Relaxed structures: Cu on In2AsP(001)

The contact is strained to fit the semiconductor's face, in one or more orientations, and the learned potential PET-MAD chose the terminations. DFT then relaxed each cell, with the semiconductor's middle held.

A periodic cell with two interfaces (As30Cu121In54P31), relaxed in r2SCAN:
236
Lattice="8.4947 0 0 0 12.7437 0 -2.282 2.5698 41.0823" pbc="T T T"
As 2.124 4.248 1.5
As 6.371 4.248 1.5
As 2.124 8.496 1.5
As 6.371 8.496 1.5
As 2.124 12.744 1.5
As 6.371 12.744 1.5
In 2.124 2.124 3.048
In 6.371 2.124 3.048
In 2.124 6.372 3.048
In 6.371 6.372 3.048
In 2.124 10.62 3.048
In 6.371 10.62 3.048
P 0 2.124 4.501
P 4.247 2.124 4.501
P 0 6.372 4.501
P 4.247 6.372 4.501
P 0 10.62 4.501
P 4.247 10.62 4.501
In 0 4.248 5.954
In 4.247 4.248 5.954
In 0 8.496 5.954
In 4.247 8.496 5.954
In 0 12.744 5.954
In 4.247 12.744 5.954
As 2.124 4.248 7.501
As 6.371 4.248 7.501
As 2.124 8.496 7.501
As 6.371 8.496 7.501
As 2.124 12.744 7.501
As 6.371 12.744 7.501
In 2.061 2.122 9.037
In 6.331 2.125 9.021
In 2.084 10.625 9.048
In 6.391 10.619 9.039
In 2.166 6.375 9.091
In 6.398 6.365 9.069
P 4.206 2.094 10.449
P 4.244 10.535 10.45
P -0.071 2.067 10.476
P 0.017 6.327 10.54
P -0.021 10.615 10.547
P 4.313 6.348 10.575
In 4.226 12.653 11.854
In 0.199 4.159 11.978
In 4.264 4.152 12.018
In 0.19 8.463 12.017
In 4.291 8.499 12.076
In -0.151 12.727 12.059
As 6.044 1.076 13.506
As 2.036 1.162 13.577
Cu 2.191 3.558 13.637
As 6.509 4.814 13.723
Cu 2.198 8.394 13.686
As 6.502 9.614 13.666
As 2.216 10.797 13.674
As 2.254 5.97 13.791
Cu 4.192 9.737 14.64
Cu -0.097 11.039 14.647
Cu 4.128 12.348 14.554
Cu -0.234 13.572 14.636
Cu 4.106 2.186 14.695
Cu -0.136 3.424 14.666
Cu 4.193 4.698 14.702
Cu -0.121 8.471 14.709
Cu -0.059 5.981 14.758
Cu 4.162 7.242 14.768
Cu 6.092 11.078 15.688
Cu 1.816 12.368 15.701
Cu 1.755 2.167 15.79
Cu 6.08 3.377 15.75
Cu 6.109 6.004 15.783
Cu 6.078 8.499 15.807
Cu 1.825 9.766 15.849
Cu 1.827 4.686 15.891
Cu 1.792 7.258 15.905
Cu 6.024 13.561 15.851
Cu -0.514 2.123 16.836
Cu 3.784 11.089 16.789
Cu -0.491 12.318 16.837
Cu 3.732 13.607 16.839
Cu 3.753 3.399 16.859
Cu -0.502 4.664 16.881
Cu 3.779 5.96 16.878
Cu -0.503 7.247 16.898
Cu 3.769 8.528 16.878
Cu -0.493 9.789 16.862
Cu 5.667 2.144 17.93
Cu 1.412 3.392 17.945
Cu 5.664 4.677 17.922
Cu 5.673 7.234 17.93
Cu 5.68 9.811 17.916
Cu 1.443 11.087 17.919
Cu 5.679 12.308 17.925
Cu 1.423 13.602 17.915
Cu 1.412 5.954 17.991
Cu 1.426 8.527 17.968
Cu 3.341 2.133 18.99
Cu -0.917 3.408 18.995
Cu 3.331 4.68 18.995
Cu -0.92 5.948 19.002
Cu 3.337 7.233 18.995
Cu -0.914 8.517 19.007
Cu 3.355 9.806 18.977
Cu -0.895 11.06 18.995
Cu 3.359 12.339 18.975
Cu -0.904 13.609 18.986
Cu 1.008 2.138 20.062
Cu 5.25 3.417 20.073
Cu 0.998 4.673 20.079
Cu 5.245 5.954 20.072
Cu 0.995 7.232 20.077
Cu 5.262 8.515 20.05
Cu 1.023 9.793 20.057
Cu 5.275 11.06 20.076
Cu 1.026 12.346 20.051
Cu 5.269 13.605 20.052
Cu 7.179 2.15 21.111
Cu 2.928 3.414 21.126
Cu 7.165 4.682 21.145
Cu 2.921 5.957 21.128
Cu 7.17 7.222 21.116
Cu 2.932 8.502 21.105
Cu 7.187 9.783 21.131
Cu 2.955 11.066 21.102
Cu 7.191 12.339 21.117
Cu 2.939 13.622 21.113
Cu 0.619 11.064 22.146
Cu 4.85 2.145 22.183
Cu 0.599 3.421 22.204
Cu 4.84 4.686 22.231
Cu 0.598 5.945 22.199
Cu 4.842 7.234 22.184
Cu 0.6 8.488 22.187
Cu 4.85 9.783 22.198
Cu 4.851 12.343 22.202
Cu 0.607 13.637 22.187
Cu 6.764 8.489 23.239
Cu 2.533 9.785 23.216
Cu 6.739 11.066 23.24
Cu 2.537 12.341 23.223
Cu 6.77 13.632 23.233
Cu 2.511 2.158 23.277
Cu 6.761 3.403 23.281
Cu 2.533 4.686 23.268
Cu 6.757 5.978 23.279
Cu 2.507 7.222 23.271
Cu 0.208 9.752 24.233
Cu 0.209 12.378 24.234
Cu 0.22 4.689 24.334
Cu 4.45 8.51 24.315
Cu 4.454 13.618 24.316
Cu 0.179 2.173 24.396
Cu 4.442 3.383 24.391
Cu 4.439 5.997 24.385
Cu 0.178 7.204 24.386
Cu 4.399 11.062 24.369
Cu 6.366 4.69 25.338
Cu 2.114 8.484 25.331
Cu 2.119 13.639 25.336
Cu 2.167 5.979 25.448
Cu 6.358 9.8 25.371
Cu 2.095 11.062 25.393
Cu 6.36 12.333 25.374
Cu 6.409 2.118 25.473
Cu 2.173 3.409 25.453
Cu 6.407 7.263 25.474
P -0.246 11.061 26.055
Cu 4.085 2.049 26.535
Cu 4.081 7.336 26.531
Cu 3.986 9.782 26.532
Cu 3.989 12.349 26.53
Cu -0.184 3.47 26.555
Cu 4.117 4.691 26.623
Cu -0.183 5.927 26.557
Cu -0.185 8.632 26.586
Cu -0.183 13.493 26.6
P 1.817 4.696 27.406
P 5.965 8.729 27.422
P 5.968 13.402 27.429
P 6.305 4.704 27.573
P 1.985 8.838 27.558
P 1.989 13.303 27.562
In 6.151 11.069 28.829
In 1.966 11.068 28.932
In 2.027 2.637 29.057
In 6.238 2.622 29.085
In 2.031 6.761 29.054
In 6.245 6.776 29.092
As -0.208 11.067 30.461
As 4.085 11.068 30.526
As -0.115 2.568 30.601
As 4.117 2.599 30.636
As -0.108 6.825 30.604
As 4.12 6.794 30.636
In -0.16 4.695 32.14
In -0.158 8.986 32.107
In 4.089 8.97 32.121
In -0.159 13.149 32.105
In 4.089 13.166 32.121
In 4.092 4.696 32.18
P 1.965 4.694 33.581
P 6.213 4.694 33.581
P 1.965 8.942 33.581
P 6.213 8.942 33.581
P 1.965 13.19 33.581
P 6.213 13.19 33.581
In 1.965 2.57 35.035
In 6.213 2.57 35.035
In 1.965 6.818 35.035
In 6.213 6.818 35.035
In 1.965 11.066 35.035
In 6.213 11.066 35.035
As -0.158 2.57 36.582
As 4.089 2.57 36.582
As -0.158 6.818 36.582
As 4.089 6.818 36.582
As -0.158 11.066 36.582
As 4.089 11.066 36.582
In -0.158 4.694 38.13
In 4.089 4.694 38.13
In -0.158 8.942 38.13
In 4.089 8.942 38.13
In -0.158 13.19 38.13
In 4.089 13.19 38.13
P 1.965 4.694 39.582
P 6.213 4.694 39.582
P 1.965 8.942 39.582
P 6.213 8.942 39.582
P 1.965 13.19 39.582
P 6.213 13.19 39.582
In 1.965 2.57 41.036
In 6.213 2.57 41.036
In 1.965 6.818 41.036
In 6.213 6.818 41.036
In 1.965 11.066 41.036
In 6.213 11.066 41.036

A periodic cell with two interfaces (As15Cu57In27P15), relaxed in r2SCAN:
114
Lattice="4.2473 4.2479 0 -8.4947 4.2479 0 5.776 -0.191 40.2858" pbc="T T T"
As -6.371 4.248 1.5
As -2.124 4.248 1.5
As 2.124 4.248 1.5
In -2.124 2.124 3.049
In 2.124 2.124 3.049
In -2.124 6.372 3.049
P 0 2.124 4.501
P -4.247 6.372 4.501
P 0 6.372 4.501
In -4.247 4.248 5.954
In 0 4.248 5.954
In 4.247 4.248 5.954
As -6.371 4.248 7.501
As -2.124 4.248 7.501
As 2.124 4.248 7.501
In -2.13 2.122 9.046
In 2.134 2.113 9.055
In -2.14 6.383 9.052
P -0.002 2.099 10.487
P -4.248 6.364 10.53
P -0.013 6.417 10.49
In -0.022 4.263 11.872
In 4.2 4.243 12
In -4.208 4.26 12.042
As -6.403 4.171 13.533
As 2.011 4.304 13.545
As -1.996 4.014 13.648
Cu -0.899 2.011 14.726
Cu 1.82 2.09 14.697
Cu -1.884 6.301 14.726
Cu 0.85 6.311 14.719
P 4.209 2 15.292
Cu 4.532 4.344 15.833
Cu -0.583 4.372 15.783
Cu -3.134 4.324 15.873
Cu 1.95 4.346 15.91
Cu -5.678 4.351 15.886
Cu 0.48 2.385 16.887
Cu -0.318 6.624 16.899
Cu -2.033 2.391 16.953
Cu 2.983 2.423 17.108
Cu -2.854 6.681 17.066
Cu -4.321 4.673 18.033
Cu -1.743 4.689 18.017
Cu 0.778 4.673 18.009
Cu 3.333 4.718 18.041
Cu 1.601 0.471 18.081
Cu -0.673 2.749 19.112
Cu -1.497 7.002 19.108
Cu 1.038 6.991 19.099
Cu 1.837 2.765 19.185
Cu 4.408 2.765 19.17
Cu 3.001 0.82 20.179
Cu -0.386 5.047 20.171
Cu -2.949 5.058 20.171
Cu 2.144 5.072 20.194
Cu 4.668 5.071 20.223
Cu -1.844 3.137 21.268
Cu 0.678 3.132 21.316
Cu 3.231 3.144 21.299
Cu 5.811 3.134 21.261
Cu -0.141 7.381 21.257
Cu 1.837 1.186 22.331
Cu 4.364 1.205 22.32
Cu -1.555 5.447 22.303
Cu 0.97 5.451 22.342
Cu 3.505 5.465 22.379
Cu -3.036 3.507 23.405
Cu 2.059 3.506 23.433
Cu 4.613 3.507 23.409
Cu -1.318 7.723 23.428
Cu -0.503 3.525 23.454
Cu -2.744 5.794 24.431
Cu 3.221 1.509 24.5
Cu 0.653 1.571 24.463
Cu -0.204 5.76 24.516
Cu 2.331 5.795 24.519
Cu 3.438 3.814 25.561
Cu -1.677 3.87 25.621
Cu 5.957 3.914 25.56
Cu 0.047 8.037 25.621
Cu 0.868 3.842 25.657
P 2.064 1.95 26.544
Cu 4.609 1.918 26.583
Cu 3.75 6.136 26.571
Cu -1.416 6.186 26.605
P 1.223 6.155 26.564
In -2.736 4.308 28.122
In 5.787 3.84 28.157
In 1.507 4.085 28.281
As -0.655 4.043 29.78
As 3.68 4.085 29.767
As 7.905 4.059 29.753
In 3.643 1.929 31.322
In -0.586 6.189 31.328
In 3.65 6.185 31.352
P 1.529 1.933 32.785
P 5.776 1.933 32.785
P 1.529 6.181 32.785
In -2.719 4.057 34.238
In 1.529 4.057 34.238
In 5.776 4.057 34.238
As -0.595 4.057 35.785
As 3.652 4.057 35.785
As 7.9 4.057 35.785
In 3.652 1.933 37.333
In -0.595 6.181 37.333
In 3.652 6.181 37.333
P 1.529 1.933 38.786
P 5.776 1.933 38.786
P 1.529 6.181 38.786
In -2.719 4.057 40.239
In 1.529 4.057 40.239
In 5.776 4.057 40.239

A periodic cell with two interfaces (As18Cu80In36P21), relaxed in r2SCAN:
155
Lattice="-8.4947 0 0 -4.2473 -8.4958 0 -4.5123 -4.0256 40.299" pbc="T T T"
As -10.618 -8.496 1.5
As -6.371 -8.496 1.5
As -10.618 -4.248 1.5
As -6.371 -4.248 1.5
In -10.618 -6.372 3.049
In -6.371 -6.372 3.049
In -6.371 -2.124 3.049
In -2.124 -2.124 3.049
P -8.495 -6.372 4.501
P -4.247 -6.372 4.501
P -8.495 -2.124 4.501
P -4.247 -2.124 4.501
In -12.742 -8.496 5.954
In -8.495 -8.496 5.954
In -8.495 -4.248 5.954
In -4.247 -4.248 5.954
As -10.618 -8.496 7.501
As -6.371 -8.496 7.501
As -10.618 -4.248 7.501
As -6.371 -4.248 7.501
In -6.371 -6.369 9.048
In -10.614 -6.377 9.057
In -6.371 -2.104 9.05
In -2.116 -2.144 9.07
P -8.498 -6.359 10.521
P -4.241 -6.386 10.51
P -8.475 -2.115 10.52
P -4.259 -2.126 10.514
In -13.05 -8.484 12.004
In -8.21 -8.492 11.973
In -4.571 -4.256 11.971
In -8.198 -4.236 12.007
As -10.633 -3.466 13.538
Cu -6.379 -9.5 13.629
As -10.591 -8.293 13.564
Cu -6.37 -7.101 13.609
Cu -10.603 -5.879 13.631
Cu -6.366 -4.602 13.738
Cu -12.566 -9.466 14.646
Cu -8.33 -8.284 14.686
Cu -12.619 -7.051 14.661
Cu -8.272 -5.851 14.697
Cu -4.104 -4.633 14.656
Cu -8.339 -3.422 14.67
Cu -4.095 -2.224 14.694
Cu -10.304 -9.517 15.732
Cu -6.051 -8.272 15.817
Cu -10.289 -7.058 15.794
Cu -6.011 -5.866 15.811
Cu -10.291 -4.633 15.81
Cu -6.042 -3.404 15.819
Cu -10.266 -2.192 15.787
Cu -8.012 -9.491 16.872
Cu -12.256 -8.281 16.884
Cu -8.005 -7.061 16.886
Cu -12.251 -5.85 16.878
Cu -7.984 -4.634 16.89
Cu -3.766 -3.418 16.895
Cu -7.998 -2.211 16.852
Cu -14.205 -9.5 17.988
Cu -9.957 -8.277 17.973
Cu -5.708 -7.066 18.01
Cu -9.946 -5.846 17.973
Cu -5.695 -4.641 17.994
Cu -9.95 -3.416 17.982
Cu -5.712 -2.193 17.985
Cu -11.91 -9.493 19.057
Cu -7.663 -8.282 19.082
Cu -11.902 -7.055 19.06
Cu -7.643 -5.855 19.087
Cu -11.898 -4.627 19.074
Cu -7.647 -3.421 19.075
Cu -3.399 -2.205 19.08
Cu -9.607 -9.486 20.177
Cu -13.868 -8.275 20.169
Cu -9.605 -7.056 20.172
Cu -5.348 -5.843 20.18
Cu -9.59 -4.627 20.167
Cu -5.349 -3.418 20.167
Cu -9.599 -2.211 20.177
Cu -11.568 -8.271 21.212
Cu -11.55 -5.828 21.25
Cu -7.309 -9.485 21.282
Cu -7.313 -7.057 21.279
Cu -7.289 -4.631 21.268
Cu -3.043 -3.416 21.266
Cu -7.312 -2.216 21.254
Cu -9.257 -10.71 22.349
Cu -13.531 -9.487 22.346
Cu -5.029 -7.053 22.344
Cu -9.232 -8.27 22.364
Cu -9.254 -5.828 22.353
Cu -4.981 -4.62 22.39
Cu -9.234 -3.419 22.4
Cu -11.246 -9.511 23.36
Cu -11.236 -7.017 23.358
Cu -6.98 -10.694 23.464
Cu -6.933 -8.267 23.52
Cu -6.974 -5.835 23.464
Cu -11.191 -4.602 23.525
Cu -6.942 -3.431 23.526
Cu -13.169 -10.726 24.532
Cu -4.676 -5.805 24.523
Cu -8.912 -9.485 24.553
Cu -13.168 -8.261 24.576
Cu -8.903 -7.054 24.568
Cu -8.949 -4.65 24.646
Cu -4.702 -3.392 24.642
P -10.82 -8.263 25.221
Cu -6.591 -9.513 25.739
Cu -6.591 -7.012 25.736
Cu -10.898 -10.567 25.824
Cu -10.904 -5.963 25.81
Cu -6.657 -4.618 25.754
Cu -10.906 -3.415 25.753
P -8.571 -10.555 26.663
P -8.572 -5.991 26.676
P -13.099 -10.478 26.787
P -13.101 -6.072 26.778
In -8.71 -8.27 28.106
In -13.038 -8.273 28.177
In -8.8 -4.016 28.338
In -4.549 -4.035 28.329
As -10.858 -8.273 29.693
As -6.644 -8.273 29.777
As -10.917 -4.053 29.868
As -6.666 -3.998 29.864
In -10.882 -10.342 31.347
In -10.883 -6.205 31.349
In -15.133 -10.384 31.354
In -6.638 -6.162 31.353
P -13.007 -10.397 32.798
P -8.76 -10.397 32.798
P -13.007 -6.15 32.798
P -8.76 -6.15 32.798
In -13.007 -8.273 34.251
In -8.76 -8.273 34.251
In -8.76 -4.026 34.251
In -4.512 -4.026 34.251
As -10.883 -8.273 35.798
As -6.636 -8.273 35.798
As -10.883 -4.026 35.798
As -6.636 -4.026 35.798
In -15.131 -10.397 37.347
In -10.883 -10.397 37.347
In -10.883 -6.15 37.347
In -6.636 -6.15 37.347
P -13.007 -10.397 38.799
P -8.76 -10.397 38.799
P -13.007 -6.15 38.799
P -8.76 -6.15 38.799
In -13.007 -8.273 40.252
In -8.76 -8.273 40.252
In -8.76 -4.026 40.252
In -4.512 -4.026 40.252

A periodic cell with two interfaces (As30Cu141In60P30), relaxed in r2SCAN:
261
Lattice="0 8.4958 0 -12.742 0 0 -0.511 -0.371 45.1687" pbc="T T T"
As -10.618 0 1.5
As -6.371 0 1.5
As -2.124 0 1.5
As -10.618 4.248 1.5
As -6.371 4.248 1.5
As -2.124 4.248 1.5
In -10.618 2.124 3.048
In -6.371 2.124 3.048
In -2.124 2.124 3.048
In -10.618 6.372 3.048
In -6.371 6.372 3.048
In -2.124 6.372 3.048
P -12.742 2.124 4.501
P -8.495 2.124 4.501
P -4.247 2.124 4.501
P -12.742 6.372 4.501
P -8.495 6.372 4.501
P -4.247 6.372 4.501
In -12.742 0 5.954
In -8.495 0 5.954
In -4.247 0 5.954
In -12.742 4.248 5.954
In -8.495 4.248 5.954
In -4.247 4.248 5.954
As -10.618 0 7.501
As -6.371 0 7.501
As -2.124 0 7.501
As -10.618 4.248 7.501
As -6.371 4.248 7.501
As -2.124 4.248 7.501
In -6.376 2.124 9.05
In -6.375 6.372 9.05
In -10.624 2.124 9.053
In -2.125 2.124 9.053
In -10.625 6.372 9.052
In -2.126 6.372 9.053
P -12.746 2.105 10.511
P -8.5 2.133 10.501
P -4.252 2.139 10.5
P -12.746 6.353 10.511
P -8.5 6.381 10.499
P -4.252 6.387 10.502
In -12.744 -0.021 11.967
In -8.5 0.009 11.952
In -4.255 0.018 11.954
In -12.745 4.227 11.968
In -8.501 4.259 11.952
In -4.255 4.264 11.953
As -10.614 -0.071 13.534
As -2.135 -0.037 13.53
As -6.378 0.109 13.524
As -10.615 4.178 13.534
As -2.137 4.212 13.531
As -6.379 4.358 13.523
In -10.511 2.038 15.129
In -2.173 2.08 15.126
In -6.359 2.257 15.123
In -10.522 6.285 15.132
In -2.177 6.329 15.129
In -6.343 6.503 15.125
Cu -9.011 1.15 17.306
Cu -3.917 1.162 17.277
Cu -12.838 3.242 17.276
Cu -7.749 3.247 17.302
Cu -5.181 3.256 17.328
Cu -9.012 5.399 17.31
Cu -3.918 5.411 17.273
Cu -12.837 7.49 17.274
Cu -7.749 7.495 17.301
Cu -5.18 7.504 17.331
Cu -11.581 1.137 17.382
Cu -6.463 1.123 17.424
Cu -1.346 1.137 17.407
Cu -10.282 3.268 17.393
Cu -2.648 3.271 17.386
Cu -11.581 5.385 17.382
Cu -6.464 5.371 17.424
Cu -1.345 5.386 17.407
Cu -10.281 7.516 17.393
Cu -2.648 7.52 17.386
Cu -7.751 1.779 19.446
Cu -5.18 1.782 19.447
Cu -11.568 3.902 19.413
Cu -9.004 3.907 19.407
Cu -6.47 3.898 19.419
Cu -3.926 3.917 19.392
Cu -1.358 3.905 19.418
Cu -7.75 6.027 19.448
Cu -5.18 6.029 19.448
Cu -2.652 6.027 19.449
Cu -6.47 8.147 19.42
Cu -11.568 8.15 19.413
Cu -9.004 8.155 19.407
Cu -3.926 8.165 19.396
Cu -1.358 8.152 19.42
Cu -12.83 1.786 19.457
Cu -10.281 1.772 19.46
Cu -2.652 1.78 19.451
Cu -12.83 6.034 19.458
Cu -10.282 6.02 19.463
Cu -12.83 0.317 21.517
Cu -10.284 0.312 21.521
Cu -7.745 0.312 21.522
Cu -5.194 0.319 21.512
Cu -2.646 0.32 21.508
Cu -11.558 2.446 21.513
Cu -9.012 2.442 21.512
Cu -6.47 2.444 21.503
Cu -1.367 2.447 21.501
Cu -3.92 2.453 21.499
Cu -12.829 4.564 21.513
Cu -10.283 4.559 21.519
Cu -7.746 4.56 21.52
Cu -5.194 4.566 21.507
Cu -2.646 4.567 21.503
Cu -11.559 6.695 21.514
Cu -9.012 6.69 21.514
Cu -6.469 6.693 21.503
Cu -3.919 6.702 21.498
Cu -1.368 6.696 21.499
Cu -11.556 0.987 23.591
Cu -9.015 0.981 23.601
Cu -6.471 0.988 23.586
Cu -3.923 0.992 23.573
Cu -1.365 0.99 23.573
Cu -12.832 3.105 23.585
Cu -10.278 3.101 23.604
Cu -7.748 3.101 23.603
Cu -5.2 3.105 23.581
Cu -2.643 3.108 23.576
Cu -11.553 5.234 23.583
Cu -9.015 5.23 23.603
Cu -6.473 5.234 23.578
Cu -3.924 5.237 23.564
Cu -1.364 5.235 23.564
Cu -10.281 7.35 23.608
Cu -7.745 7.35 23.608
Cu -12.835 7.354 23.586
Cu -5.198 7.354 23.583
Cu -2.643 7.357 23.578
Cu -2.643 1.64 25.649
Cu -3.925 3.767 25.636
Cu -1.365 3.766 25.64
Cu -2.643 5.886 25.63
Cu -3.924 8.017 25.64
Cu -1.366 8.016 25.645
Cu -12.834 1.637 25.675
Cu -10.286 1.628 25.696
Cu -7.743 1.628 25.694
Cu -5.2 1.637 25.676
Cu -11.553 3.759 25.652
Cu -9.015 3.763 25.707
Cu -6.477 3.759 25.654
Cu -12.829 5.882 25.654
Cu -10.291 5.878 25.696
Cu -7.739 5.878 25.695
Cu -5.204 5.883 25.655
Cu -11.561 8.011 25.663
Cu -9.015 8.009 25.703
Cu -6.469 8.011 25.666
Cu -2.648 0.159 27.726
Cu -11.555 2.268 27.742
Cu -6.481 2.266 27.745
Cu -3.912 2.287 27.708
Cu -1.382 2.286 27.711
Cu -12.819 4.391 27.727
Cu -5.215 4.391 27.727
Cu -2.647 4.396 27.712
Cu -3.924 6.531 27.673
Cu -1.369 6.53 27.676
Cu -10.319 0.135 27.81
Cu -7.716 0.135 27.81
Cu -12.833 0.151 27.767
Cu -5.201 0.152 27.768
Cu -9.017 2.271 27.763
Cu -10.318 4.387 27.815
Cu -7.717 4.386 27.814
Cu -11.563 6.52 27.751
Cu -9.017 6.516 27.754
Cu -6.472 6.519 27.754
Cu -3.909 5.04 29.713
Cu -1.386 5.039 29.713
Cu -2.648 7.172 29.718
Cu -9.017 0.746 29.797
Cu -3.866 0.8 29.795
Cu -1.43 0.801 29.794
Cu -12.848 2.939 29.763
Cu -5.187 2.94 29.762
Cu -2.648 2.921 29.836
Cu -9.017 4.987 29.809
Cu -12.85 7.189 29.79
Cu -5.186 7.19 29.789
Cu -10.336 2.897 29.886
Cu -7.699 2.899 29.886
Cu -10.325 7.137 29.872
Cu -7.712 7.139 29.874
Cu -11.556 0.799 29.962
Cu -6.481 0.8 29.966
Cu -11.586 5.054 29.951
Cu -6.452 5.054 29.953
P -13.075 1.574 31.587
P -4.962 1.573 31.588
P -9.017 2.092 31.598
P -9.019 6.34 31.604
Cu -2.649 5.669 31.74
P -4.911 5.822 31.679
P -0.387 5.823 31.679
In -9.009 -0.051 33.078
In -4.839 3.659 33.119
In -0.437 3.661 33.12
In -9.009 4.187 33.077
In -4.795 8.006 33.108
In -0.482 8.006 33.11
As -2.638 3.794 34.612
As -2.639 8.065 34.639
As -11.092 3.902 34.687
As -6.925 3.902 34.686
As -11.108 8.158 34.667
As -6.909 8.158 34.667
In -2.635 1.702 36.209
In -11.124 1.77 36.224
In -6.889 1.77 36.224
In -2.635 5.939 36.192
In -11.129 6.03 36.218
In -6.884 6.03 36.218
P -9.006 1.753 37.668
P -4.758 1.753 37.668
P -0.511 1.753 37.668
P -9.006 6.001 37.668
P -4.758 6.001 37.668
P -0.511 6.001 37.668
In -9.006 3.877 39.121
In -4.758 3.877 39.121
In -0.511 3.877 39.121
In -9.006 8.125 39.121
In -4.758 8.125 39.121
In -0.511 8.125 39.121
As -11.129 3.877 40.668
As -6.882 3.877 40.668
As -2.635 3.877 40.668
As -11.129 8.125 40.668
As -6.882 8.125 40.668
As -2.635 8.125 40.668
In -11.129 1.753 42.216
In -6.882 1.753 42.216
In -2.635 1.753 42.216
In -11.129 6.001 42.216
In -6.882 6.001 42.216
In -2.635 6.001 42.216
P -9.006 1.753 43.669
P -4.758 1.753 43.669
P -0.511 1.753 43.669
P -9.006 6.001 43.669
P -4.758 6.001 43.669
P -0.511 6.001 43.669
In -9.006 -0.371 45.122
In -4.758 -0.371 45.122
In -0.511 -0.371 45.122
In -9.006 3.877 45.122
In -4.758 3.877 45.122
In -0.511 3.877 45.122
